Relaxed structures from a DFT study of a vacancy of Te beside a vacancy of Te in the same plane in free-standing monolayer GaTe

They can include metastable forms and reference structures, such as a clean host or a free molecule. Learned potentials proposed many of the starting structures, and made any amorphous part.

A slab (Ga72Te70), relaxed in HSE06:
142
Lattice="24.5458 0 0 -12.2729 21.2573 0 0 0 21" pbc="T T F"
Te 0.017 2.266 7.832
Te -2.044 5.811 8.012
Te -10.204 20.029 8.023
Te 10.166 19.976 8.005
Te 20.508 2.29 8.11
Te 4.139 2.368 8.061
Te 1.966 5.94 8.138
Te -4.058 9.462 8.115
Te -0.04 9.466 8.099
Te -2.051 13.035 8.136
Te -8.179 16.518 8.147
Te 8.151 16.46 8.135
Te 12.28 16.474 8.116
Te -4.091 16.561 8.148
Te 6.108 20.03 8.126
Te -6.118 20.086 8.116
Te 8.212 2.383 8.174
Te 12.313 2.382 8.207
Te 16.415 2.364 8.174
Te 6.117 5.922 8.208
Te 10.248 5.91 8.237
Te 14.375 5.904 8.236
Te 18.487 5.904 8.173
Te 4.065 9.414 8.186
Te 8.18 9.423 8.216
Te 12.293 9.418 8.221
Te 16.394 9.417 8.191
Te 6.115 12.936 8.183
Te 10.228 12.941 8.183
Te 14.336 12.95 8.178
Te -6.129 12.992 8.164
Te 2.027 12.979 8.16
Te 4.071 16.503 8.161
Te 0 16.559 8.161
Te -2.035 20.103 8.173
Te 2.051 20.09 8.174
Ga 1.959 3.465 9.114
Ga 12.237 21.18 9.192
Ga -1.926 3.488 9.287
Ga 10.217 17.655 9.332
Ga 8.183 21.182 9.344
Ga -8.199 21.254 9.302
Ga 8.18 0.012 9.408
Ga 12.286 0.012 9.438
Ga 6.143 3.54 9.397
Ga 18.506 3.522 9.384
Ga -3.986 7.088 9.407
Ga -0.128 7.104 9.4
Ga 4.015 7.051 9.425
Ga -6.093 10.617 9.402
Ga 1.993 10.605 9.394
Ga 6.109 10.584 9.45
Ga -2.048 10.67 9.39
Ga 4.071 14.143 9.42
Ga 8.168 14.117 9.419
Ga 12.284 14.132 9.411
Ga -8.174 14.165 9.417
Ga -4.09 14.199 9.404
Ga -0.009 14.192 9.405
Ga -6.143 17.731 9.388
Ga -2.048 17.733 9.413
Ga 2.049 17.723 9.418
Ga 6.126 17.677 9.393
Ga 14.306 17.712 9.351
Ga 4.112 21.255 9.415
Ga 10.258 3.54 9.461
Ga 14.383 3.533 9.461
Ga 8.179 7.072 9.473
Ga 12.319 7.066 9.486
Ga 16.461 7.06 9.461
Ga 10.238 10.595 9.46
Ga 14.356 10.597 9.451
Ga 23.011 2.422 11.531
Ga 24.34 0.177 11.642
Ga 2.181 3.718 11.559
Ga 4.026 0.048 11.751
Ga 18.642 3.552 11.828
Ga -3.455 7.112 11.832
Ga -0.751 7.107 11.809
Ga 1.96 10.583 11.846
Ga 6.128 17.679 11.846
Ga 10.224 17.657 11.784
Ga -6.17 17.761 11.84
Ga 14.249 17.806 11.806
Ga 8.184 21.152 11.807
Ga 8.154 0.023 11.862
Ga 12.285 0.02 11.891
Ga 16.403 0.021 11.868
Ga 10.259 3.545 11.915
Ga 14.431 3.541 11.914
Ga 6.133 3.57 11.85
Ga 3.895 7.042 11.885
Ga 8.154 7.074 11.928
Ga 12.356 7.065 11.94
Ga 16.61 7.054 11.915
Ga -6.079 10.622 11.854
Ga 6.092 10.571 11.903
Ga 10.24 10.598 11.914
Ga 14.372 10.594 11.904
Ga -2.05 10.717 11.852
Ga 4.062 14.139 11.872
Ga 8.167 14.12 11.872
Ga 12.29 14.143 11.863
Ga -8.189 14.201 11.87
Ga -4.101 14.222 11.856
Ga -0.009 14.206 11.858
Ga -2.057 17.744 11.867
Ga 2.053 17.736 11.871
Te -10.399 20.282 12.942
Te 20.734 2.293 12.986
Te 3.966 2.42 13.013
Te 1.584 5.837 12.953
Te 18.836 5.917 13.026
Te 10.255 20.018 13.014
Te 8.158 2.377 13.131
Te 16.543 2.387 13.108
Te 6.019 5.9 13.124
Te -0.088 9.416 13.088
Te 3.993 9.398 13.131
Te 16.451 9.432 13.141
Te -4.021 9.453 13.089
Te -6.127 13.012 13.102
Te 2.004 12.959 13.103
Te 6.106 12.951 13.13
Te 10.235 12.979 13.132
Te 14.339 12.981 13.129
Te -2.056 13.062 13.117
Te 4.083 16.512 13.113
Te 8.185 16.504 13.084
Te 12.27 16.534 13.072
Te -8.24 16.616 13.075
Te -4.127 16.589 13.107
Te -0.002 16.568 13.116
Te 6.149 20.042 13.105
Te -6.224 20.14 13.07
Te -2.066 20.108 13.12
Te 2.074 20.102 13.125
Te 12.334 2.376 13.15
Te 10.244 5.902 13.165
Te 14.476 5.903 13.15
Te 8.164 9.435 13.166
Te 12.309 9.438 13.168

A slab (Ga72Te70), relaxed in HSE06:
142
Lattice="24.5458 0 0 -12.2729 21.2573 0 0 0 21" pbc="T T F"
Te 0.103 2.25 7.826
Te -10.153 19.984 7.925
Te 2.085 5.892 8.007
Te 10.17 19.996 7.96
Te 4.113 2.371 8.056
Te 6.162 5.892 8.123
Te -4.063 9.431 8.128
Te 4.104 9.439 8.121
Te 8.201 9.42 8.134
Te 0.011 9.498 8.055
Te 10.24 12.947 8.109
Te 14.347 12.945 8.122
Te -6.113 12.965 8.141
Te -2.038 13.014 8.125
Te 2.059 13.008 8.124
Te 6.137 12.965 8.107
Te -8.154 16.49 8.098
Te -4.076 16.54 8.125
Te 4.099 16.538 8.132
Te 8.164 16.482 8.082
Te 12.288 16.48 8.058
Te 0.014 16.552 8.14
Te -6.11 20.075 8.084
Te -2.021 20.088 8.148
Te 6.158 20.076 8.141
Te 20.6 2.349 8.209
Te 8.212 2.366 8.15
Te 12.328 2.363 8.198
Te 16.455 2.358 8.213
Te 18.45 5.848 8.179
Te 10.262 5.883 8.171
Te 14.366 5.875 8.201
Te 12.302 9.408 8.157
Te 16.398 9.405 8.183
Te 2.072 20.089 8.163
Te -1.974 5.746 8.355
Ga 0.089 7.111 9.216
Ga 12.303 21.138 9.158
Ga 1.996 3.48 9.321
Ga -4.034 7.051 9.319
Ga 4.086 7.05 9.331
Ga -2.022 10.649 9.342
Ga 2.064 10.64 9.346
Ga 12.286 14.146 9.345
Ga -10.22 17.709 9.294
Ga 10.231 17.686 9.28
Ga -8.21 21.246 9.27
Ga 6.119 3.514 9.367
Ga 10.251 3.521 9.428
Ga 16.415 7.046 9.437
Ga 8.196 7.063 9.394
Ga 12.302 7.058 9.429
Ga -6.11 10.618 9.397
Ga 6.154 10.616 9.37
Ga 10.244 10.603 9.385
Ga 14.336 10.606 9.403
Ga 8.191 14.141 9.352
Ga -8.173 14.158 9.376
Ga -4.087 14.191 9.382
Ga 0.016 14.191 9.378
Ga 4.119 14.178 9.373
Ga -6.14 17.726 9.353
Ga -2.038 17.726 9.391
Ga 2.066 17.723 9.4
Ga 6.165 17.709 9.371
Ga 0.023 21.247 9.425
Ga 4.134 21.234 9.431
Ga 8.253 21.207 9.389
Ga -4.093 21.251 9.381
Ga 14.391 3.511 9.457
Ga 18.548 3.479 9.463
Ga -1.75 3.22 9.553
Ga 24.314 0.076 11.612
Ga 0.491 7.398 11.618
Ga 3.972 0.044 11.724
Ga 20.054 7.338 11.712
Ga 10.218 17.664 11.733
Ga 14.258 17.797 11.748
Ga 8.135 0.007 11.833
Ga -0.839 2.493 11.775
Ga 5.988 3.518 11.818
Ga 1.507 3.552 11.787
Ga 4.1 7.077 11.792
Ga 8.18 7.062 11.847
Ga 6.157 10.624 11.821
Ga 10.239 10.609 11.838
Ga -2.033 10.679 11.792
Ga 2.095 10.677 11.808
Ga 8.187 14.142 11.803
Ga -4.101 14.214 11.834
Ga 0.01 14.202 11.83
Ga 4.124 14.189 11.825
Ga 12.283 14.157 11.796
Ga 16.339 14.209 11.827
Ga -2.054 17.737 11.844
Ga 6.173 17.726 11.825
Ga -6.175 17.759 11.806
Ga 20.544 0.019 11.854
Ga 10.211 3.52 11.881
Ga 14.412 3.506 11.911
Ga 18.702 3.457 11.913
Ga 12.289 7.061 11.881
Ga 16.379 7.063 11.896
Ga 14.323 10.621 11.856
Ga -6.165 10.678 11.856
Ga 2.064 17.729 11.853
Ga 0.008 21.25 11.877
Ga 4.144 21.245 11.883
Te 3.805 2.413 12.934
Te -10.393 20.197 12.922
Te 20.888 2.384 13.027
Te 8.201 16.491 13.043
Te 12.271 16.524 13.008
Te -8.238 16.593 13.034
Te 10.248 19.96 13.027
Te -6.239 20.13 13.03
Te 8.095 2.367 13.08
Te 12.299 2.355 13.126
Te 16.52 2.355 13.128
Te 2.013 5.914 13.08
Te 6.103 5.889 13.075
Te 10.225 5.892 13.121
Te 4.096 9.439 13.056
Te 8.184 9.432 13.089
Te 12.284 9.435 13.112
Te 16.385 9.443 13.121
Te -4.055 9.494 13.126
Te -0.006 9.495 13.095
Te -6.145 13.032 13.097
Te -2.046 13.013 13.076
Te 2.06 13.011 13.077
Te 6.146 12.974 13.08
Te 10.24 12.978 13.065
Te 14.321 12.989 13.084
Te 0 16.549 13.093
Te 4.118 16.541 13.084
Te -4.123 16.572 13.078
Te -2.076 20.092 13.1
Te 2.066 20.08 13.124
Te 6.2 20.077 13.096
Te 14.35 5.886 13.151
Te 18.489 5.869 13.174

A slab (Ga72Te70, charge -1, net moment 1 μB), relaxed in HSE06:
142
Lattice="24.5458 0 0 -12.2729 21.2573 0 0 0 21" pbc="T T F"
Te -2.122 6.017 7.761
Te 18.283 5.905 8.039
Te -4.141 9.534 8.03
Te -0.099 2.436 8.082
Te 0.012 9.436 8.135
Te 4.094 2.309 8.16
Te 8.178 2.342 8.223
Te 12.257 2.354 8.231
Te 16.337 2.366 8.197
Te 20.452 2.461 8.163
Te 2.024 5.799 8.181
Te 10.164 5.905 8.247
Te 14.233 5.912 8.191
Te 12.207 9.471 8.243
Te 16.292 9.49 8.154
Te -6.162 13.022 8.185
Te -2.023 12.997 8.165
Te 14.273 13.035 8.233
Te -4.058 16.516 8.207
Te 0.042 16.521 8.244
Te -8.185 16.552 8.217
Te -6.088 20.043 8.192
Te -10.206 20.112 8.18
Te -2.004 20.056 8.228
Te 2.081 20.07 8.25
Te 6.085 5.887 8.252
Te 4.072 9.397 8.283
Te 8.137 9.45 8.291
Te 2.072 12.975 8.262
Te 6.134 12.991 8.327
Te 10.192 13.022 8.296
Te 4.134 16.548 8.302
Te 8.204 16.583 8.326
Te 12.249 16.583 8.262
Te 6.187 20.131 8.269
Te 10.268 20.155 8.253
Ga -0.129 6.998 9.247
Ga 20.402 7.108 9.16
Ga -2.054 3.798 9.334
Ga -2.065 10.601 9.348
Ga 18.389 3.595 9.403
Ga 16.311 7.109 9.371
Ga 18.385 10.632 9.375
Ga -4.076 14.145 9.434
Ga -8.139 21.23 9.444
Ga 16.389 0.03 9.493
Ga 0.049 0.128 9.483
Ga 20.507 0.137 9.472
Ga 1.99 3.418 9.459
Ga 6.095 3.497 9.453
Ga 10.207 3.53 9.483
Ga 14.307 3.552 9.457
Ga 3.989 7.003 9.497
Ga 8.116 7.068 9.514
Ga 12.214 7.095 9.476
Ga 2.005 10.588 9.478
Ga 10.18 10.649 9.527
Ga 14.273 10.66 9.456
Ga 0.005 14.149 9.477
Ga -8.195 14.193 9.462
Ga 4.083 14.18 9.55
Ga 12.249 14.226 9.513
Ga -6.107 17.696 9.455
Ga -2.019 17.693 9.476
Ga 2.068 17.718 9.518
Ga -10.223 17.774 9.46
Ga 10.249 17.828 9.54
Ga -4.065 21.23 9.464
Ga 0.028 21.25 9.487
Ga 6.086 10.607 9.552
Ga 8.168 14.217 9.567
Ga 6.161 17.785 9.551
Ga -2.393 4.874 11.588
Ga 20.458 6.86 11.63
Ga -0.282 6.634 11.709
Ga 16.312 7.116 11.823
Ga -2.05 10.498 11.796
Ga 18.426 10.54 11.828
Ga 16.433 0.042 11.946
Ga 20.642 0.309 11.915
Ga 0.37 0.582 11.906
Ga 1.716 2.912 11.884
Ga 6.074 3.477 11.904
Ga 10.21 3.524 11.935
Ga 14.335 3.554 11.911
Ga 18.446 3.612 11.863
Ga 12.216 7.092 11.928
Ga 1.952 10.468 11.927
Ga 14.281 10.66 11.908
Ga -4.061 14.096 11.886
Ga 0 14.104 11.93
Ga -8.17 14.158 11.915
Ga -6.088 17.668 11.907
Ga -2.011 17.674 11.93
Ga -10.205 17.777 11.912
Ga -8.088 21.196 11.904
Ga -4.046 21.22 11.916
Ga 0.048 21.247 11.94
Ga 3.88 6.859 11.951
Ga 8.093 7.055 11.966
Ga 6.056 10.569 12.007
Ga 10.179 10.646 11.98
Ga 4.072 14.155 12.004
Ga 8.181 14.246 12.022
Ga 12.254 14.241 11.966
Ga 2.076 17.71 11.97
Ga 6.199 17.834 12.004
Ga 10.322 17.969 11.993
Te 20.716 2.797 12.982
Te 1.741 5.483 13.015
Te -0.125 9.103 12.989
Te -4.064 9.221 12.961
Te 4.051 2.276 13.143
Te 14.299 5.93 13.134
Te 18.371 5.979 13.052
Te 16.343 9.455 13.103
Te -2.043 12.848 13.117
Te -6.112 12.906 13.112
Te -10.172 20.135 13.144
Te 10.475 20.462 13.102
Te 8.16 2.326 13.16
Te 12.288 2.365 13.171
Te 16.414 2.417 13.154
Te 6.035 5.824 13.183
Te 10.178 5.89 13.188
Te 3.978 9.284 13.186
Te 8.138 9.421 13.228
Te 12.251 9.458 13.183
Te 2.007 12.877 13.185
Te 6.121 12.977 13.239
Te 10.225 13.021 13.233
Te 14.31 13.016 13.175
Te -8.159 16.532 13.15
Te -4.054 16.456 13.154
Te 0.023 16.48 13.185
Te 4.134 16.563 13.223
Te 12.303 16.622 13.202
Te 8.262 16.67 13.226
Te -6.06 20.014 13.17
Te -1.997 20.045 13.175
Te 2.106 20.09 13.196
Te 6.29 20.261 13.172

A slab (Ga72Te70, charge -1, net moment 1 μB), relaxed in HSE06:
142
Lattice="24.5458 0 0 -12.2729 21.2573 0 0 0 21" pbc="T T F"
Te 0.106 2.216 7.796
Te -10.144 19.966 7.937
Te 10.154 19.961 7.959
Te 4.089 2.386 8.109
Te 2.023 5.908 8.115
Te -0.023 9.488 8.147
Te -8.154 16.481 8.143
Te 8.148 16.455 8.127
Te 12.284 16.456 8.096
Te -6.116 20.09 8.131
Te 20.579 2.318 8.176
Te 8.195 2.384 8.221
Te -1.997 5.708 8.151
Te 6.12 5.902 8.215
Te -4.042 9.434 8.188
Te 4.076 9.429 8.194
Te 8.182 9.409 8.223
Te 12.3 9.398 8.239
Te 16.407 9.398 8.237
Te 6.117 12.946 8.179
Te 10.229 12.926 8.176
Te 14.348 12.928 8.183
Te -6.108 12.961 8.195
Te -2.043 13.034 8.176
Te 2.037 12.999 8.188
Te 4.082 16.528 8.187
Te -4.082 16.558 8.176
Te 0.007 16.568 8.196
Te -2.029 20.109 8.207
Te 2.065 20.102 8.215
Te 6.143 20.06 8.175
Te 12.322 2.381 8.266
Te 16.454 2.368 8.256
Te 10.248 5.893 8.266
Te 14.38 5.885 8.281
Te 18.481 5.862 8.25
Ga 12.294 21.118 9.144
Ga -0.058 7.063 9.285
Ga 10.223 17.669 9.304
Ga 14.321 17.703 9.322
Ga -8.229 21.254 9.306
Ga 8.167 0.008 9.439
Ga 1.939 3.465 9.358
Ga 6.088 3.518 9.439
Ga -3.94 7.018 9.365
Ga 4.028 7.05 9.431
Ga 2.032 10.626 9.421
Ga 6.121 10.597 9.448
Ga -2.035 10.677 9.43
Ga -8.165 14.149 9.426
Ga 8.175 14.122 9.41
Ga 12.285 14.128 9.396
Ga -4.089 14.203 9.433
Ga 0.003 14.204 9.436
Ga 4.094 14.167 9.434
Ga -6.15 17.739 9.396
Ga -2.046 17.743 9.443
Ga 6.154 17.699 9.411
Ga 8.254 21.203 9.388
Ga 12.292 0.005 9.483
Ga -1.757 3.262 9.466
Ga 10.24 3.525 9.504
Ga 14.4 3.517 9.521
Ga 18.576 3.474 9.483
Ga 12.311 7.05 9.514
Ga 16.453 7.046 9.513
Ga 8.164 7.054 9.487
Ga -6.091 10.602 9.453
Ga 10.236 10.586 9.462
Ga 14.353 10.589 9.469
Ga 2.06 17.736 9.451
Ga 4.137 21.247 9.47
Ga 24.275 0.115 11.583
Ga -0.948 2.529 11.741
Ga 3.94 0.07 11.76
Ga 1.392 3.575 11.81
Ga -3.781 7.177 11.835
Ga -0.164 7.242 11.752
Ga 12.285 14.14 11.847
Ga 10.215 17.652 11.757
Ga -6.192 17.783 11.848
Ga 14.245 17.808 11.776
Ga 8.116 0.027 11.892
Ga 12.282 0.015 11.935
Ga 16.433 0.017 11.921
Ga 20.558 0.008 11.854
Ga 5.936 3.53 11.888
Ga 18.77 3.504 11.93
Ga 8.129 7.05 11.94
Ga 3.942 7.066 11.886
Ga -6.106 10.645 11.907
Ga 6.113 10.601 11.9
Ga 10.233 10.591 11.914
Ga 14.355 10.596 11.922
Ga -2.047 10.74 11.883
Ga 2.032 10.652 11.876
Ga 8.173 14.126 11.862
Ga -8.196 14.206 11.878
Ga -4.109 14.24 11.885
Ga 0.001 14.229 11.888
Ga 4.098 14.183 11.887
Ga 6.169 17.724 11.865
Ga -2.063 17.761 11.897
Ga 2.065 17.754 11.904
Ga 10.202 3.526 11.957
Ga 14.444 3.522 11.974
Ga 12.324 7.049 11.968
Ga 16.534 7.046 11.967
Te -10.435 20.217 12.924
Te 3.735 2.43 12.966
Te 20.951 2.367 13.028
Te 12.268 16.518 13.038
Te 10.254 19.952 13.032
Te 8.068 2.382 13.141
Te 1.777 5.945 13.053
Te 6.014 5.894 13.144
Te 18.725 5.912 13.117
Te 4.041 9.436 13.134
Te -0.049 9.507 13.132
Te -6.137 13.03 13.135
Te 2.035 13.016 13.131
Te 6.125 12.969 13.138
Te 10.235 12.972 13.121
Te 14.329 12.981 13.131
Te -2.055 13.082 13.146
Te 4.114 16.549 13.13
Te 8.198 16.487 13.079
Te -8.252 16.605 13.067
Te -4.14 16.604 13.123
Te -0.001 16.585 13.143
Te 6.214 20.084 13.118
Te -6.269 20.153 13.07
Te 12.313 2.373 13.185
Te 16.578 2.381 13.159
Te 10.219 5.897 13.191
Te 14.428 5.895 13.204
Te 8.162 9.43 13.163
Te 12.296 9.433 13.18
Te 16.429 9.435 13.177
Te -4.026 9.491 13.151
Te -2.084 20.117 13.151
Te 2.081 20.108 13.168

A slab (Ga72Te70, charge -2), relaxed in HSE06:
142
Lattice="24.5458 0 0 -12.2729 21.2573 0 0 0 21" pbc="T T F"
Te 0.102 2.212 7.794
Te -10.144 19.964 7.938
Te 10.147 19.95 7.958
Te 4.066 2.404 8.13
Te -2.003 5.724 8.121
Te -0.041 9.469 8.148
Te 8.14 16.444 8.142
Te 12.28 16.447 8.109
Te -6.127 20.106 8.145
Te 20.569 2.311 8.162
Te 8.182 2.399 8.243
Te 1.951 5.938 8.151
Te -4.032 9.427 8.172
Te 4.056 9.417 8.213
Te 16.415 9.39 8.247
Te 6.105 12.935 8.197
Te 10.223 12.915 8.198
Te 14.348 12.92 8.198
Te -6.108 12.965 8.195
Te 2.025 13 8.191
Te -2.048 13.05 8.167
Te -8.158 16.482 8.152
Te 4.075 16.528 8.196
Te -4.089 16.576 8.179
Te 0.003 16.585 8.2
Te -2.036 20.126 8.221
Te 2.063 20.116 8.227
Te 6.137 20.057 8.183
Te 12.318 2.394 8.285
Te 16.46 2.381 8.269
Te 6.086 5.91 8.256
Te 10.238 5.9 8.301
Te 14.393 5.892 8.312
Te 18.527 5.886 8.266
Te 8.169 9.403 8.252
Te 12.299 9.393 8.265
Ga 12.289 21.123 9.14
Ga 4.027 0.013 9.316
Ga 10.217 17.665 9.31
Ga 14.318 17.706 9.328
Ga -1.77 3.317 9.425
Ga 1.904 3.498 9.369
Ga -0.112 7.077 9.449
Ga -6.06 10.59 9.443
Ga 1.993 10.614 9.42
Ga -2.038 10.679 9.424
Ga -8.158 14.144 9.431
Ga 8.162 14.11 9.425
Ga 12.285 14.118 9.409
Ga -4.088 14.211 9.428
Ga -0.008 14.211 9.433
Ga 4.074 14.162 9.441
Ga 6.146 17.698 9.419
Ga -6.157 17.751 9.401
Ga -2.052 17.754 9.448
Ga 8.253 21.212 9.383
Ga 8.157 0.021 9.454
Ga 12.289 0.017 9.495
Ga 16.413 0.004 9.477
Ga 6.066 3.523 9.464
Ga 10.233 3.528 9.526
Ga 14.407 3.521 9.538
Ga 18.595 3.499 9.485
Ga -3.909 7.038 9.485
Ga 3.964 7.039 9.465
Ga 8.138 7.048 9.518
Ga 12.318 7.044 9.54
Ga 16.497 7.035 9.53
Ga 6.092 10.583 9.468
Ga 10.23 10.574 9.484
Ga 14.369 10.575 9.483
Ga 2.056 17.746 9.456
Ga 24.255 0.132 11.577
Ga -0.993 2.544 11.702
Ga 3.92 0.088 11.77
Ga 1.329 3.602 11.816
Ga 10.211 17.644 11.763
Ga 14.24 17.811 11.782
Ga 8.105 0.042 11.906
Ga 12.281 0.029 11.948
Ga 16.44 0.034 11.929
Ga 20.559 0.001 11.85
Ga 5.905 3.538 11.913
Ga 18.808 3.534 11.932
Ga 3.799 7.049 11.919
Ga -3.352 7.116 11.908
Ga -0.653 7.134 11.885
Ga -6.054 10.615 11.895
Ga 1.973 10.623 11.873
Ga 6.075 10.58 11.92
Ga 10.227 10.577 11.937
Ga 14.381 10.576 11.936
Ga -2.044 10.757 11.883
Ga 8.159 14.111 11.877
Ga 12.288 14.127 11.86
Ga -8.184 14.196 11.883
Ga -0.009 14.239 11.885
Ga 4.073 14.173 11.894
Ga -4.108 14.25 11.88
Ga 6.161 17.72 11.873
Ga -6.199 17.795 11.853
Ga -2.069 17.773 11.902
Ga 2.062 17.765 11.909
Ga 10.196 3.531 11.98
Ga 14.462 3.53 11.991
Ga 8.088 7.043 11.972
Ga 12.346 7.043 11.994
Ga 16.653 7.032 11.983
Te -10.452 20.22 12.925
Te 3.701 2.442 12.975
Te 20.967 2.351 13.027
Te 12.266 16.51 13.042
Te 10.249 19.942 13.034
Te 18.885 5.928 13.098
Te 1.595 5.96 13.053
Te 3.996 9.433 13.147
Te -3.995 9.476 13.134
Te -0.08 9.499 13.123
Te -6.123 13.017 13.122
Te 2.012 13.006 13.124
Te 6.105 12.96 13.145
Te 10.231 12.965 13.132
Te 14.339 12.97 13.136
Te -2.062 13.107 13.143
Te 4.104 16.547 13.133
Te 8.191 16.479 13.084
Te -8.255 16.603 13.067
Te -4.149 16.618 13.122
Te -0.004 16.599 13.142
Te 6.213 20.081 13.12
Te -6.284 20.164 13.075
Te 8.055 2.393 13.158
Te 12.317 2.385 13.199
Te 16.602 2.395 13.162
Te 5.945 5.902 13.155
Te 10.212 5.902 13.206
Te 14.483 5.904 13.206
Te 8.145 9.428 13.183
Te 12.305 9.43 13.195
Te 16.465 9.43 13.179
Te -2.09 20.129 13.157
Te 2.084 20.12 13.172

A slab (Ga72Te70, charge +2), relaxed in rev-vdW-DF2:
142
Lattice="24.6431 0 0 -12.3216 21.3416 0 0 0 21" pbc="T T F"
Te -2.106 5.941 7.836
Te 4.156 2.341 8.013
Te 18.402 5.899 8.007
Te 2.085 5.957 7.983
Te -4.127 9.508 8.003
Te 0.019 9.56 8.002
Te 8.22 2.367 8.101
Te 12.305 2.367 8.109
Te 16.397 2.364 8.093
Te 20.532 2.443 8.123
Te 6.165 5.936 8.103
Te 10.25 5.932 8.105
Te 14.332 5.924 8.083
Te 4.128 9.512 8.092
Te 8.216 9.498 8.114
Te 12.307 9.493 8.106
Te 16.404 9.498 8.067
Te -6.169 13.041 8.097
Te -2.056 13.071 8.058
Te 2.069 13.077 8.097
Te 6.167 13.064 8.125
Te 10.261 13.054 8.125
Te 14.364 13.051 8.108
Te -8.212 16.585 8.111
Te -4.107 16.598 8.099
Te 0.004 16.607 8.109
Te 4.119 16.626 8.132
Te 8.209 16.615 8.132
Te 12.311 16.603 8.132
Te -10.249 20.134 8.067
Te -6.144 20.137 8.093
Te -2.051 20.152 8.11
Te 2.048 20.156 8.116
Te 6.161 20.188 8.126
Te 10.236 20.159 8.086
Te -0.08 2.414 8.167
Ga -0.096 7.116 9.055
Ga 2.089 3.556 9.161
Ga 20.479 7.108 9.202
Ga 4.11 7.14 9.335
Ga 16.391 7.123 9.328
Ga -2.078 10.69 9.288
Ga 2.067 10.704 9.343
Ga 18.474 10.654 9.341
Ga -8.194 21.325 9.333
Ga 12.324 21.327 9.257
Ga 12.318 0 9.399
Ga 16.407 0.013 9.402
Ga 20.526 0.064 9.37
Ga 6.174 3.554 9.353
Ga 10.268 3.565 9.391
Ga 14.355 3.562 9.382
Ga 18.423 3.572 9.374
Ga 8.222 7.132 9.393
Ga 12.303 7.122 9.385
Ga 6.181 10.695 9.397
Ga 10.271 10.681 9.402
Ga 14.364 10.675 9.38
Ga -4.111 14.225 9.371
Ga -0.008 14.235 9.375
Ga 8.219 14.241 9.415
Ga 12.318 14.22 9.406
Ga 16.425 14.208 9.394
Ga 4.118 14.255 9.405
Ga -6.154 17.766 9.388
Ga -2.055 17.781 9.391
Ga 2.048 17.793 9.405
Ga 6.165 17.819 9.416
Ga 10.258 17.793 9.397
Ga 14.384 17.762 9.383
Ga -4.097 21.335 9.384
Ga -2.109 3.716 9.462
Ga 0.227 7.282 11.507
Ga 2.476 3.768 11.583
Ga 21.863 4.631 11.727
Ga 20.544 6.917 11.675
Ga -2.071 10.649 11.743
Ga 12.332 20.873 11.68
Ga 20.568 0.146 11.823
Ga 6.198 3.569 11.819
Ga 10.265 3.564 11.848
Ga 14.354 3.561 11.841
Ga 18.405 3.579 11.844
Ga 12.305 7.122 11.844
Ga 16.383 7.128 11.785
Ga 4.151 7.161 11.804
Ga 18.513 10.576 11.802
Ga 2.089 10.702 11.803
Ga 14.373 10.672 11.838
Ga -4.106 14.201 11.829
Ga -0.015 14.216 11.833
Ga 14.397 17.704 11.847
Ga -6.15 17.758 11.846
Ga -2.056 17.771 11.85
Ga -8.192 21.317 11.79
Ga -4.099 21.329 11.842
Ga 16.418 0.013 11.859
Ga 8.224 7.135 11.851
Ga 6.186 10.692 11.856
Ga 10.275 10.678 11.861
Ga 8.22 14.24 11.874
Ga 12.323 14.21 11.864
Ga 16.446 14.17 11.852
Ga 4.117 14.254 11.864
Ga 2.046 17.787 11.862
Ga 6.175 17.844 11.875
Ga 10.26 17.766 11.863
Ga -0.001 21.339 11.857
Te 1.931 5.904 13.044
Te -4.018 9.279 12.994
Te -0.019 9.42 13.028
Te 4.072 2.358 13.113
Te 8.199 2.365 13.129
Te 12.306 2.373 13.135
Te 16.401 2.378 13.148
Te 20.622 2.574 13.067
Te 6.134 5.926 13.117
Te 10.252 5.93 13.139
Te 14.365 5.935 13.112
Te 18.45 5.966 13.069
Te 4.097 9.487 13.121
Te 8.214 9.491 13.148
Te 12.326 9.486 13.134
Te 16.435 9.47 13.099
Te -6.123 12.955 13.104
Te -2.059 12.977 13.095
Te 2.044 13.038 13.124
Te 14.379 13.031 13.143
Te -8.19 16.559 13.14
Te -4.105 16.569 13.128
Te -0.008 16.577 13.132
Te 4.118 16.631 13.147
Te 12.322 16.601 13.144
Te -2.06 20.146 13.135
Te -10.24 20.152 13.132
Te -6.172 20.152 13.115
Te 2.053 20.156 13.147
Te 6.212 20.252 13.128
Te 10.267 13.046 13.154
Te 6.158 13.053 13.153
Te 8.213 16.624 13.164
Te 10.264 20.222 13.152
